Relaxed structures from a DFT study of Fe on W's site at the 1/2⟨111⟩ screw dislocation in W (Im-3m)

They can include metastable forms and reference structures, such as a clean host or a free molecule. Learned potentials proposed many of the starting structures, and made any amorphous part.

The defect in the dipole's cell (FeW692, net moment 2.3 μB), relaxed in PBEsol with the first 510 atoms held:
693
Lattice="27.0911 -24.573 1.3645 27.0911 24.573 -1.3645 0 0 8.1959" pbc="T T T"
W 27.739 21.22 -1.048
W 14.846 12.286 -0.56
W 38.057 12.286 -0.622
W 18.725 10.058 -0.394
W 34.188 10.056 -0.444
W 18.725 14.513 -0.394
W 34.188 14.516 -0.444
W 18.73 5.598 -0.292
W 22.596 7.825 -0.271
W 30.321 7.82 -0.297
W 26.46 10.053 -0.285
W 22.595 12.285 -0.315
W 30.324 12.285 -0.341
W 26.46 14.517 -0.285
W 22.596 16.746 -0.27
W 30.321 16.75 -0.297
W 30.312 3.35 -0.165
W 26.457 5.587 -0.202
W 26.457 18.983 -0.201
W 30.312 21.222 -0.164
W 18.73 1.13 -0.056
W 9.648 3.382 -0.082
W 22.593 3.359 -0.137
W 26.447 1.117 -0.048
W 26.448 23.455 -0.047
W 9.663 7.834 0.073
W 18.719 -3.354 0.215
W 14.889 -1.138 0.218
W 13.558 5.616 0.33
W 13.552 10.061 0.293
W 4.501 -1.111 0.377
W 36.767 14.515 0.355
W 14.84 -5.6 0.491
W 8.349 1.134 0.536
W 17.436 7.83 0.506
W 32.897 7.823 0.546
W 17.432 12.285 0.46
W 32.9 12.285 0.502
W 32.897 16.749 0.546
W 38.052 -10.062 0.614
W 4.494 3.365 0.618
W 21.306 10.056 0.584
W 29.036 10.053 0.603
W 25.172 12.285 0.616
W 21.306 14.514 0.584
W 29.035 14.518 0.603
W 13.577 1.143 0.677
W 17.444 3.369 0.681
W 21.307 5.595 0.679
W 29.031 5.586 0.688
W 25.172 7.822 0.658
W 25.172 16.748 0.659
W 29.031 18.985 0.689
W 10.966 -7.831 0.756
W 10.956 -3.378 0.835
W 25.167 3.355 0.781
W 25.166 21.217 0.783
W 21.302 1.125 0.865
W 29.02 1.113 0.852
W 8.365 5.604 0.854
W 7.092 -5.594 1.009
W 29.011 -3.359 1.044
W 17.446 -1.116 1.026
W 25.157 -1.118 0.955
W 25.147 -18.984 1.107
W 25.147 -5.588 1.108
W 21.292 -3.351 1.072
W 12.257 3.415 1.137
W 12.257 7.837 1.137
W 32.874 -18.973 1.198
W 29.008 -16.746 1.177
W 25.144 -14.517 1.191
W 21.28 -12.286 1.248
W 29.009 -12.286 1.222
W 25.144 -10.054 1.192
W 21.283 -7.821 1.204
W 29.009 -7.825 1.177
W 32.874 -5.599 1.199
W 7.067 -1.116 1.246
W 32.879 -14.514 1.3
W 32.879 -10.059 1.301
W 17.422 -5.593 1.263
W 16.141 10.059 1.327
W 35.477 12.286 1.317
W 16.141 14.512 1.328
W 17.416 -10.056 1.35
W 13.556 -3.378 1.437
W 3.211 1.126 1.408
W 16.149 5.603 1.419
W 35.476 16.746 1.351
W 13.547 -12.287 1.528
W 36.758 -12.287 1.467
W 13.547 -7.831 1.515
W 20.017 7.828 1.501
W 23.884 10.054 1.53
W 31.611 10.053 1.461
W 20.015 12.285 1.454
W 27.748 12.285 1.518
W 23.884 14.516 1.531
W 31.611 14.518 1.461
W 10.935 1.141 1.594
W 7.069 3.37 1.591
W 23.882 5.591 1.617
W 31.605 5.588 1.551
W 27.747 7.82 1.56
W 27.747 16.75 1.561
W 23.882 18.98 1.618
W 31.605 18.983 1.552
W 40.643 -10.062 1.658
W 16.163 1.133 1.737
W 20.019 3.365 1.655
W 27.739 3.351 1.683
W 27.739 21.22 1.684
W 9.673 -5.6 1.781
W 23.876 1.121 1.778
W 27.728 -23.452 1.859
W 20.012 -1.111 1.896
W 27.729 -1.121 1.861
W 10.956 5.617 1.943
W 27.721 -18.98 2.021
W 27.722 -5.591 2.021
W 23.865 -3.352 1.955
W 31.585 -3.365 1.984
W 23.857 -16.751 2.078
W 31.587 -16.744 2.137
W 27.72 -14.516 2.108
W 23.856 -12.286 2.12
W 27.72 -10.055 2.108
W 23.857 -7.821 2.079
W 31.587 -7.828 2.138
W 19.999 -5.588 2.088
W 5.793 -3.355 2.058
W 16.145 -3.365 2.138
W 9.624 -1.138 2.056
W 38.057 12.286 2.11
W 31.589 -12.286 2.185
W 19.993 -10.054 2.177
W 1.929 -1.114 2.218
W 14.85 7.834 2.201
W 14.846 12.286 2.172
W 35.463 -14.513 2.311
W 16.127 -12.286 2.321
W 35.463 -10.06 2.311
W 16.128 -7.826 2.288
W 5.783 1.13 2.329
W 18.725 10.058 2.338
W 34.188 10.056 2.288
W 18.725 14.513 2.338
W 34.188 14.516 2.288
W 14.865 3.382 2.354
W 18.73 5.598 2.44
W 30.321 7.82 2.435
W 26.46 10.053 2.447
W 22.595 12.285 2.417
W 30.324 12.285 2.391
W 26.46 14.517 2.447
W 30.321 16.75 2.435
W 39.348 -12.287 2.501
W 12.256 -10.059 2.502
W 12.257 -5.603 2.502
W 12.258 -1.144 2.499
W 26.457 5.587 2.53
W 22.596 7.825 2.461
W 22.596 16.746 2.462
W 26.457 18.983 2.531
W 9.648 3.382 2.65
W 22.593 3.359 2.595
W 30.312 3.35 2.567
W 30.312 21.222 2.568
W 18.73 1.13 2.676
W 26.447 1.117 2.684
W 26.448 23.455 2.685
W 22.584 -1.114 2.787
W 30.302 -1.126 2.774
W 9.663 7.834 2.805
W 26.437 -21.217 2.856
W 8.368 -3.366 2.867
W 18.719 -3.354 2.947
W 26.438 -3.355 2.857
W 30.297 -18.976 2.959
W 26.432 -16.749 2.979
W 22.568 -14.518 3.035
W 26.432 -12.285 3.023
W 22.568 -10.053 3.035
W 26.432 -7.823 2.98
W 22.573 -5.587 2.95
W 30.297 -5.596 2.959
W 14.889 -1.138 2.95
W 13.552 10.061 3.025
W 34.168 -16.743 3.132
W 30.298 -14.515 3.054
W 18.704 -12.286 3.137
W 30.298 -10.057 3.055
W 18.707 -7.823 3.093
W 34.168 -7.831 3.133
W 4.501 -1.111 3.109
W 13.558 5.616 3.062
W 36.767 14.515 3.087
W 34.172 -12.286 3.178
W 14.84 -5.6 3.223
W 17.436 7.83 3.238
W 17.432 12.285 3.192
W 32.9 12.285 3.234
W 38.052 -14.512 3.345
W 14.837 -10.058 3.283
W 38.052 -10.062 3.346
W 8.349 1.134 3.268
W 32.897 7.823 3.278
W 21.306 10.056 3.316
W 29.036 10.053 3.335
W 25.172 12.285 3.348
W 21.306 14.514 3.316
W 29.035 14.518 3.335
W 32.897 16.749 3.278
W 13.577 1.143 3.409
W 4.494 3.365 3.35
W 17.444 3.369 3.413
W 21.307 5.595 3.411
W 29.031 5.586 3.42
W 25.172 7.822 3.39
W 25.172 16.748 3.391
W 29.031 18.985 3.421
W 10.966 -7.831 3.488
W 25.167 3.355 3.513
W 25.166 21.217 3.515
W 10.956 -3.378 3.567
W 21.302 1.125 3.597
W 29.02 1.113 3.584
W 8.365 5.604 3.586
W 7.092 -5.594 3.741
W 25.157 -1.118 3.687
W 29.011 -21.213 3.774
W 25.147 -18.984 3.839
W 25.147 -5.588 3.84
W 21.292 -3.351 3.804
W 29.011 -3.359 3.776
W 17.446 -1.116 3.758
W 32.874 -18.973 3.93
W 29.008 -16.746 3.909
W 25.144 -14.517 3.923
W 25.144 -10.054 3.924
W 21.283 -7.821 3.936
W 29.009 -7.825 3.909
W 32.874 -5.599 3.931
W 12.257 3.415 3.869
W 12.257 7.837 3.869
W 32.879 -14.514 4.032
W 21.28 -12.286 3.98
W 29.009 -12.286 3.954
W 32.879 -10.059 4.033
W 17.422 -5.593 3.995
W 7.067 -1.116 3.978
W 35.477 12.286 4.049
W 17.416 -10.056 4.082
W 3.211 1.126 4.14
W 16.141 10.059 4.059
W 16.141 14.512 4.06
W 35.476 16.746 4.083
W 36.758 -12.287 4.199
W 13.547 -7.831 4.247
W 13.556 -3.378 4.169
W 16.149 5.603 4.151
W 20.017 7.828 4.233
W 31.611 10.053 4.193
W 20.015 12.285 4.186
W 31.611 14.518 4.193
W 13.547 -12.287 4.26
W 10.935 1.141 4.326
W 7.069 3.37 4.323
W 23.882 5.591 4.349
W 31.605 5.588 4.283
W 27.747 7.82 4.292
W 23.884 10.054 4.262
W 27.748 12.285 4.25
W 23.884 14.516 4.263
W 27.747 16.75 4.293
W 31.605 18.983 4.283
W 40.643 -10.062 4.39
W 20.019 3.365 4.387
W 27.739 3.351 4.415
W 23.882 18.98 4.35
W 27.739 21.22 4.416
W 9.673 -5.6 4.513
W 16.163 1.133 4.469
W 23.876 1.121 4.51
W 27.728 -23.452 4.591
W 20.012 -1.111 4.628
W 27.729 -1.121 4.593
W 23.865 -3.352 4.687
W 31.585 -3.365 4.716
W 10.956 5.617 4.675
W 27.721 -18.98 4.753
W 23.857 -16.751 4.81
W 27.72 -14.516 4.84
W 27.72 -10.055 4.84
W 23.857 -7.821 4.811
W 19.999 -5.588 4.82
W 27.722 -5.591 4.753
W 5.793 -3.355 4.79
W 9.624 -1.138 4.788
W 38.057 12.286 4.842
W 31.587 -16.744 4.869
W 23.856 -12.286 4.852
W 31.589 -12.286 4.917
W 19.993 -10.054 4.909
W 31.587 -7.828 4.87
W 16.145 -3.365 4.87
W 14.85 7.834 4.933
W 14.846 12.286 4.904
W 35.463 -14.513 5.043
W 35.463 -10.06 5.043
W 16.128 -7.827 5.02
W 1.929 -1.114 4.95
W 34.188 10.056 5.02
W 34.188 14.516 5.02
W 16.127 -12.286 5.053
W 5.783 1.13 5.061
W 14.865 3.382 5.086
W 18.725 10.058 5.07
W 22.595 12.285 5.149
W 30.324 12.285 5.123
W 18.725 14.513 5.07
W 39.348 -12.287 5.233
W 12.256 -10.059 5.234
W 12.257 -5.603 5.234
W 12.258 -1.144 5.231
W 18.73 5.598 5.172
W 22.596 7.825 5.193
W 30.321 7.82 5.167
W 26.46 10.053 5.179
W 26.46 14.517 5.179
W 22.596 16.746 5.194
W 30.321 16.75 5.167
W 22.593 3.359 5.327
W 30.312 3.35 5.299
W 26.457 5.587 5.262
W 26.457 18.983 5.263
W 30.312 21.222 5.3
W 18.73 1.13 5.408
W 26.447 1.117 5.416
W 9.648 3.382 5.382
W 26.448 23.455 5.417
W 22.584 -1.114 5.519
W 30.302 -1.126 5.506
W 9.663 7.834 5.537
W 26.437 -21.217 5.588
W 8.368 -3.366 5.599
W 26.438 -3.355 5.589
W 30.297 -18.976 5.691
W 26.432 -16.749 5.711
W 26.432 -7.823 5.712
W 22.573 -5.587 5.682
W 30.297 -5.596 5.691
W 18.719 -3.354 5.679
W 14.889 -1.138 5.682
W 22.568 -14.518 5.767
W 30.298 -14.515 5.786
W 26.432 -12.285 5.755
W 22.568 -10.053 5.767
W 30.298 -10.057 5.786
W 18.707 -7.823 5.825
W 4.501 -1.111 5.841
W 13.558 5.616 5.794
W 13.552 10.061 5.757
W 36.767 14.515 5.819
W 34.168 -16.743 5.864
W 18.704 -12.286 5.869
W 34.172 -12.286 5.91
W 34.168 -7.831 5.865
W 17.432 12.285 5.924
W 14.837 -10.058 6.015
W 14.84 -5.6 5.955
W 8.349 1.134 6
W 17.436 7.83 5.97
W 32.897 7.823 6.01
W 21.306 10.056 6.048
W 32.9 12.285 5.966
W 21.306 14.514 6.048
W 32.897 16.749 6.01
W 38.052 -14.512 6.077
W 38.052 -10.062 6.078
W 13.577 1.143 6.141
W 4.494 3.365 6.082
W 17.444 3.369 6.145
W 21.307 5.595 6.143
W 25.172 7.822 6.122
W 29.036 10.053 6.067
W 25.172 12.285 6.08
W 29.035 14.518 6.067
W 25.172 16.748 6.123
W 10.966 -7.831 6.22
W 25.167 3.355 6.245
W 29.031 5.586 6.152
W 29.031 18.985 6.153
W 25.166 21.217 6.247
W 10.956 -3.378 6.299
W 21.302 1.125 6.329
W 29.02 1.113 6.316
W 8.365 5.604 6.318
W 25.157 -1.118 6.419
W 29.011 -21.213 6.506
W 7.092 -5.594 6.473
W 21.292 -3.351 6.536
W 29.011 -3.359 6.508
W 17.446 -1.116 6.49
W 25.147 -18.984 6.571
W 29.008 -16.746 6.641
W 29.009 -7.825 6.641
W 25.147 -5.588 6.572
W 12.257 3.415 6.601
W 12.257 7.837 6.601
W 32.874 -18.973 6.662
W 25.144 -14.517 6.655
W 21.28 -12.286 6.712
W 29.009 -12.286 6.686
W 25.144 -10.054 6.655
W 21.283 -7.821 6.668
W 17.422 -5.593 6.727
W 32.874 -5.599 6.663
W 7.067 -1.116 6.71
W 32.879 -14.514 6.764
W 17.416 -10.056 6.814
W 32.879 -10.059 6.765
W 16.141 10.059 6.791
W 35.477 12.286 6.781
W 16.141 14.512 6.792
W 35.476 16.746 6.815
W 36.758 -12.287 6.931
W 13.556 -3.378 6.901
W 3.211 1.126 6.872
W 16.149 5.603 6.883
W 31.611 10.053 6.925
W 20.015 12.285 6.918
W 31.611 14.518 6.926
W 13.547 -12.287 6.992
W 13.547 -7.831 6.979
W 31.605 5.588 7.015
W 20.017 7.828 6.965
W 27.747 7.82 7.024
W 23.884 10.054 6.994
W 27.748 12.285 6.982
W 23.884 14.516 6.995
W 27.747 16.75 7.025
W 31.605 18.983 7.016
W 40.643 -10.062 7.122
W 10.935 1.141 7.058
W 7.069 3.37 7.055
W 20.019 3.365 7.119
W 27.739 3.351 7.147
W 23.882 5.591 7.081
W 23.882 18.98 7.082
W 9.673 -5.6 7.245
W 16.163 1.133 7.201
W 23.876 1.121 7.242
W 27.728 -23.452 7.323
W 27.729 -1.121 7.325
W 23.865 -3.352 7.419
W 31.585 -3.365 7.448
W 20.012 -1.111 7.36
W 10.956 5.617 7.407
W 27.721 -18.98 7.485
W 23.857 -16.751 7.542
W 23.857 -7.821 7.543
W 27.722 -5.591 7.485
W 5.793 -3.355 7.522
W 9.624 -1.138 7.52
W 31.587 -16.744 7.601
W 27.72 -14.516 7.572
W 23.856 -12.286 7.584
W 31.589 -12.286 7.649
W 19.993 -10.054 7.641
W 27.72 -10.055 7.572
W 31.587 -7.828 7.602
W 19.999 -5.588 7.552
W 16.145 -3.365 7.602
W 1.929 -1.114 7.682
W 14.85 7.834 7.665
W 35.463 -14.513 7.775
W 16.127 -12.286 7.785
W 35.463 -10.06 7.775
W 16.128 -7.827 7.752
W 5.783 1.13 7.793
W 14.865 3.382 7.819
W 39.348 -12.287 7.966
W 12.256 -10.059 7.966
W 12.257 -5.603 7.966
W 12.258 -1.144 7.963
W 30.302 -1.126 8.238
W 26.437 -21.217 8.32
W 8.368 -3.366 8.331
W 26.438 -3.355 8.321
W 22.584 -1.114 8.251
W 30.297 -18.976 8.423
W 26.432 -16.749 8.443
W 26.432 -7.823 8.444
W 22.573 -5.587 8.414
W 30.297 -5.596 8.423
W 22.568 -14.518 8.499
W 30.298 -14.515 8.518
W 26.432 -12.285 8.487
W 22.568 -10.053 8.499
W 30.298 -10.057 8.519
W 34.168 -16.743 8.596
W 18.704 -12.286 8.601
W 34.172 -12.286 8.642
W 18.707 -7.823 8.557
W 34.168 -7.831 8.597
W 14.837 -10.058 8.748
W 38.052 -14.512 8.809
W 29.011 -21.213 9.238
W 44.512 5.589 -0.097
W 40.649 3.353 0.095
W 34.162 -3.369 0.226
W 38.043 -1.148 0.23
W 40.639 7.824 0.159
W 47.104 -3.361 0.28
W 43.235 -1.089 0.329
W 50.965 -1.122 0.41
W 36.767 5.595 0.428
W 36.768 10.055 0.359
W 47.098 1.112 0.527
W 38.049 -5.609 0.569
W 36.714 1.131 0.701
W 32.886 3.353 0.697
W 47.088 5.588 0.725
W 21.305 18.978 0.676
W 41.941 -7.832 0.829
W 43.23 3.355 0.77
W 43.217 7.821 0.929
W 41.952 -3.369 0.96
W 32.876 -1.131 0.965
W 45.818 -5.595 1.064
W 39.348 10.056 1.142
W 21.282 -16.752 1.204
W 49.681 -3.359 1.226
W 39.303 1.146 1.233
W 39.348 5.598 1.156
W 36.741 -3.38 1.28
W 45.809 -1.124 1.296
W 17.414 -14.518 1.353
W 36.755 -7.833 1.436
W 49.67 1.113 1.418
W 35.478 7.824 1.357
W 41.961 1.133 1.54
W 35.459 3.362 1.513
W 20.016 16.745 1.499
W 45.807 3.353 1.582
W 40.649 -5.611 1.685
W 31.593 1.11 1.745
W 44.526 -7.828 1.865
W 35.444 -1.136 1.907
W 41.929 5.588 1.87
W 41.928 10.055 1.922
W 23.864 -21.221 1.954
W 44.525 -3.356 2.025
W 40.66 -1.146 1.966
W 38.06 7.825 2.135
W 19.992 -14.52 2.179
W 35.457 -5.602 2.217
W 48.388 -1.126 2.226
W 38.045 3.376 2.231
W 52.246 1.117 2.32
W 44.519 1.117 2.383
W 48.381 3.35 2.437
W 34.184 5.591 2.383
W 39.348 -7.835 2.497
W 39.346 -3.412 2.487
W 34.161 1.113 2.62
W 44.507 5.584 2.634
W 43.238 -5.601 2.771
W 40.648 3.363 2.827
W 22.572 -18.986 2.95
W 40.638 7.823 2.893
W 34.161 -3.37 2.959
W 47.104 -3.363 3.012
W 38.023 -1.146 2.963
W 18.705 -16.751 3.096
W 43.243 -1.126 3.079
W 50.964 -1.122 3.142
W 36.768 10.055 3.091
W 36.767 5.596 3.163
W 38.046 -5.614 3.302
W 47.092 1.111 3.258
W 36.718 1.134 3.435
W 32.887 3.352 3.43
W 21.305 18.977 3.408
W 43.229 3.349 3.513
W 47.088 5.588 3.456
W 41.941 -7.833 3.561
W 41.953 -3.384 3.693
W 32.876 -1.13 3.698
W 43.217 7.821 3.661
W 45.818 -5.596 3.795
W 21.282 -16.752 3.937
W 39.354 5.587 3.893
W 39.349 10.055 3.874
W 36.739 -3.38 4.013
W 49.681 -3.36 3.958
W 45.81 -1.127 4.03
W 39.335 1.137 3.958
W 17.414 -14.519 4.085
W 35.478 7.823 4.089
W 36.754 -7.834 4.168
W 49.672 1.113 4.15
W 35.464 3.363 4.245
W 20.016 16.745 4.231
W 45.808 3.352 4.312
W 40.647 -5.615 4.416
W 41.966 1.124 4.354
W 31.594 1.111 4.477
W 44.526 -7.829 4.598
W 35.444 -1.134 4.639
W 41.931 5.585 4.603
W 23.863 -21.221 4.686
W 40.651 -1.179 4.689
W 41.928 10.055 4.655
W 44.531 -3.367 4.762
W 19.992 -14.519 4.911
W 38.06 7.824 4.866
W 35.456 -5.602 4.95
W 48.387 -1.126 4.957
W 38.058 3.367 4.964
W 44.525 1.116 5.126
W 52.245 1.117 5.052
W 34.185 5.59 5.115
W 39.347 -7.837 5.23
W 39.341 -3.413 5.222
W 48.381 3.35 5.168
W 34.167 1.114 5.353
W 44.511 5.588 5.365
W 43.237 -5.6 5.506
W 40.677 3.337 5.577
W 40.639 7.823 5.624
W 22.572 -18.986 5.682
W 34.162 -3.369 5.692
W 47.105 -3.361 5.745
W 38.031 -1.127 5.695
W 18.704 -16.753 5.828
W 43.234 -1.12 5.812
W 36.768 10.055 5.823
W 50.964 -1.122 5.874
W 36.769 5.594 5.894
W 38.046 -5.614 6.036
W 47.1 1.112 5.988
W 21.305 18.978 6.14
W 36.736 1.137 6.167
W 43.241 3.349 6.247
W 32.887 3.352 6.16
W 47.089 5.588 6.188
W 41.94 -7.832 6.294
W 41.95 -3.373 6.428
W 32.876 -1.131 6.43
W 43.218 7.82 6.393
W 45.818 -5.596 6.528
W 39.355 5.591 6.619
W 39.349 10.056 6.606
W 21.282 -16.751 6.668
W 36.744 -3.376 6.745
W 49.681 -3.359 6.69
W 39.42 1.129 6.688
W 17.415 -14.517 6.816
W 45.812 -1.124 6.762
W 35.478 7.823 6.82
W 36.755 -7.833 6.9
W 49.672 1.113 6.883
Fe 42.06 1.182 7.045
W 35.465 3.36 6.976
W 45.811 3.354 7.045
W 20.016 16.745 6.963
W 40.647 -5.61 7.149
W 31.594 1.111 7.209
W 44.525 -7.828 7.33
W 41.933 5.588 7.334
W 23.864 -21.221 7.418
W 35.449 -1.133 7.37
W 40.694 -1.072 7.43
W 41.928 10.054 7.386
W 44.528 -3.358 7.494
W 19.992 -14.52 7.643
W 38.06 7.826 7.598
W 35.456 -5.602 7.682
W 48.387 -1.125 7.69
W 38.052 3.367 7.692
W 44.526 1.128 7.845
W 52.245 1.117 7.784
W 34.185 5.589 7.846
W 48.381 3.35 7.901
W 39.348 -7.835 7.962
W 39.357 -3.398 7.952
W 34.161 1.114 8.082
W 43.238 -5.598 8.236
W 22.572 -18.986 8.414
W 18.705 -16.752 8.559
